Relaxed structures: In0.125Ga0.875As/In0.3125Al0.6875As on In0.125Ga0.875As(001)

Each layer is strained to the substrate's lattice, and an alloy is one quasirandom cell.

A superlattice of the two layers (Al15As48Ga20In13), relaxed in r2SCAN:
96
Lattice="8.0681 0 0 0 8.0681 0 0 0 34.7654" pbc="T T T"
Ga 0.046 4.08 0.729
In 0.04 8.031 0.668
Ga 3.981 8.029 0.741
Ga 3.99 4.073 0.752
As 6.058 4.135 2.064
As 5.97 7.97 2.121
As 2.012 4.06 2.208
As 2.085 8.054 2.265
Ga 2.027 2.033 3.612
In 6.043 2.033 3.574
Ga 2.025 6.045 3.647
Ga 6.04 6.04 3.587
As 4.047 6.04 5.027
As 8.054 6.053 5.012
As 0.082 2.017 5.076
As 3.953 2.024 5.09
Ga 0.01 4.046 6.437
Ga 4.025 4.045 6.438
Ga 0.009 8.056 6.439
Ga 4.024 8.054 6.441
As 6.052 0.002 7.832
As 2.028 4.046 7.831
As 6.041 4.032 7.815
As 2.016 8.056 7.848
Ga 2.028 2.027 9.224
Ga 6.04 2.027 9.223
Ga 2.027 6.041 9.225
Ga 6.039 6.041 9.221
As 4.037 2.011 10.65
As 8.066 2.089 10.593
As 0.008 5.977 10.577
As 4.022 6.054 10.634
Ga 0.013 4.043 12.043
Ga 4.026 4.042 12.034
In 0.015 8.058 12.116
Ga 4.024 8.055 12.055
As 6.047 4.109 13.406
As 2.028 4.025 13.461
As 5.93 7.977 13.545
As 2.143 0.013 13.6
Ga 2.058 6.011 14.905
Ga 6.002 5.999 14.947
Ga 2.07 2.061 14.95
In 6.008 2.053 14.984
As 0.018 6.038 16.241
As 0.115 2.018 16.374
As 4.004 5.92 16.388
As 3.926 2.134 16.523
In 0.054 4.072 17.932
In 0.061 8.02 17.914
In 3.982 8.023 17.925
Al 3.981 4.069 17.982
As 5.968 4.132 19.381
As 2.102 4.055 19.55
As 6.06 7.974 19.452
As 2.017 8.055 19.621
In 6.043 2.036 20.917
Al 6.043 6.036 20.89
Al 2.028 2.033 20.955
Al 2.028 6.04 20.981
As 4.071 6.05 22.341
As 8.035 6.039 22.327
As 0.087 2.025 22.436
As 3.949 2.019 22.451
Al 4.048 4.065 23.777
Al 8.056 4.063 23.778
Al 4.047 8.038 23.776
Al 8.055 8.036 23.776
As 2.019 4.145 25.119
As 2.026 7.959 25.132
As 6.041 0.001 25.212
As 6.05 4.033 25.199
In 2.034 2.026 26.616
Al 6.036 2.027 26.622
Al 2.031 6.043 26.616
Al 6.038 6.042 26.617
As 4.024 5.968 28.03
As 0.01 6.054 27.961
As 7.969 2.011 28.074
As 4.137 2.102 28.143
In 0.003 4.069 29.628
Al 4.037 4.068 29.568
In 0.005 8.031 29.638
In 4.035 8.035 29.619
As 2.148 4.029 31.117
As 5.925 4.159 31.08
As 6.048 7.958 31.231
As 2.027 0.016 31.266
Al 2.061 2.067 32.603
In 6.008 2.069 32.617
Al 2.052 6.013 32.557
Al 6.005 6.008 32.643
As 0.026 5.928 33.911
As 0.104 2.143 34.034
As 3.991 6.044 34.053
As 3.929 2.023 34.174
